Relaxed structures: Fm-3m Ag(111) on P-3m1 CaMg2As2(0001)

9 cells of Ag(111) on 4 of CaMg2As2(0001), with [1-10] along [11-20]; the film is strained by +0.1% and +0.1% in the plane and +0.1% along its normal. The learned potential PET-MAD placed the film on the substrate, for up to three pairs of terminations. DFT then relaxed up to 6 Å on each side of the interface, with the rest of the substrate held and the rest of the film rigid, and the same atoms of each slab alone.

The interface (Ag45As24Ca12Mg24), relaxed in r2SCAN+rVV10:
105
Lattice="8.6709 0 0 -4.3354 7.5092 0 0 0 44.8" pbc="T T F"
Mg 2.165 1.256 6.989
Mg 6.5 1.256 6.989
Mg -0.003 5.011 6.989
Mg 4.333 5.011 6.989
As -0.002 2.506 7.608
As 4.334 2.506 7.608
As -2.17 6.261 7.608
As 2.166 6.261 7.608
Ca 0.004 0.004 9.442
Ca 4.339 0.004 9.442
Ca -2.164 3.759 9.442
Ca 2.171 3.759 9.442
As 2.168 1.251 11.19
As 6.503 1.251 11.19
As 0 5.006 11.19
As 4.336 5.006 11.19
Mg 0 2.503 12.008
Mg 4.335 2.503 12.008
Mg -2.168 6.258 12.008
Mg 2.168 6.258 12.008
Mg 2.168 1.252 13.91
Mg 6.503 1.252 13.91
Mg 0 5.006 13.91
Mg 4.335 5.006 13.91
As 0 2.503 14.729
As 4.335 2.503 14.729
As -2.168 6.258 14.729
As 2.168 6.258 14.729
Ca 0 0 16.509
Ca 4.335 0 16.509
Ca -2.168 3.755 16.509
Ca 2.168 3.755 16.509
As 2.168 1.252 18.289
As 6.503 1.252 18.289
As 0 5.006 18.289
As 4.335 5.006 18.289
Mg 0 2.503 19.107
Mg 4.335 2.503 19.107
Mg -2.168 6.258 19.107
Mg 2.168 6.258 19.107
Mg 2.168 1.252 21.009
Mg 6.503 1.252 21.009
Mg 0 5.006 21.009
Mg 4.335 5.006 21.009
As 0.002 2.501 21.817
As 4.332 2.502 21.817
As -2.169 6.261 21.817
As 2.167 6.258 21.826
Ca 0.015 0.003 23.591
Ca 4.323 0.003 23.588
Ca 2.169 3.737 23.59
Ca -2.166 3.752 23.552
As 6.501 1.245 25.307
As 0.001 5.005 25.315
As 4.331 5.004 25.316
As 2.167 1.248 25.442
Mg -0.039 2.522 26.082
Mg 4.375 2.522 26.087
Mg -2.168 6.207 26.096
Mg 2.164 6.256 26.129
Ag 6.474 1.986 28.183
Ag -0.727 4.548 28.205
Ag 5.001 4.55 28.202
Ag 2.14 4.515 28.452
Ag 0.685 7.028 28.468
Ag 3.593 7.028 28.478
Ag 0.709 2.008 28.582
Ag 3.553 2.006 28.569
Ag -2.202 7.052 28.609
Ag 6.46 3.693 30.6
Ag 5.037 1.199 30.785
Ag 7.874 1.201 30.791
Ag 0.659 3.719 30.785
Ag 3.587 3.714 30.784
Ag -0.756 6.173 30.8
Ag 2.123 6.197 30.786
Ag 5.004 6.17 30.803
Ag 2.121 1.2 30.881
Ag 0.643 0.379 33.11
Ag 3.533 0.379 33.11
Ag 6.424 0.379 33.11
Ag -0.802 2.882 33.11
Ag 2.088 2.882 33.11
Ag 4.979 2.882 33.11
Ag -2.247 5.385 33.11
Ag 0.643 5.385 33.11
Ag 3.533 5.385 33.11
Ag 0.644 2.043 35.46
Ag 3.535 2.043 35.46
Ag 6.425 2.043 35.46
Ag -0.801 4.546 35.46
Ag 2.089 4.546 35.46
Ag 4.98 4.546 35.46
Ag -2.246 7.05 35.46
Ag 0.644 7.05 35.46
Ag 3.535 7.05 35.46
Ag 2.089 1.212 37.818
Ag 4.98 1.212 37.818
Ag 7.87 1.212 37.818
Ag 0.644 3.715 37.818
Ag 3.535 3.715 37.818
Ag 6.425 3.715 37.818
Ag -0.801 6.218 37.818
Ag 2.09 6.218 37.818
Ag 4.98 6.218 37.818

The strained slab of Fm-3m Ag(111) alone (Ag45), relaxed in r2SCAN+rVV10:
45
Lattice="8.6709 0 0 -4.3354 7.5092 0 0 0 23.04" pbc="T T F"
Ag 0.678 2.023 6.815
Ag 3.569 2.023 6.813
Ag 6.459 2.023 6.814
Ag -0.767 4.526 6.814
Ag 2.124 4.526 6.813
Ag 5.015 4.526 6.814
Ag -2.212 7.03 6.814
Ag 0.679 7.029 6.813
Ag 3.569 7.029 6.814
Ag 2.128 1.187 9.176
Ag 5.018 1.186 9.174
Ag 7.908 1.186 9.174
Ag 0.683 3.69 9.174
Ag 3.573 3.69 9.174
Ag 6.463 3.689 9.175
Ag -0.762 6.192 9.174
Ag 2.128 6.193 9.174
Ag 5.018 6.192 9.174
Ag 0.683 0.35 11.519
Ag 3.574 0.35 11.519
Ag 6.464 0.35 11.519
Ag -0.762 2.853 11.519
Ag 2.129 2.853 11.519
Ag 5.019 2.853 11.519
Ag -2.207 5.356 11.519
Ag 0.683 5.356 11.519
Ag 3.574 5.356 11.519
Ag 0.685 2.015 13.869
Ag 3.575 2.015 13.869
Ag 6.465 2.015 13.869
Ag -0.76 4.518 13.869
Ag 2.13 4.518 13.869
Ag 5.02 4.518 13.869
Ag -2.206 7.021 13.869
Ag 0.685 7.021 13.869
Ag 3.575 7.021 13.869
Ag 2.13 1.183 16.227
Ag 5.02 1.183 16.227
Ag 7.91 1.183 16.227
Ag 0.685 3.687 16.227
Ag 3.575 3.687 16.227
Ag 6.465 3.687 16.227
Ag -0.76 6.189 16.227
Ag 2.13 6.189 16.227
Ag 5.02 6.189 16.227
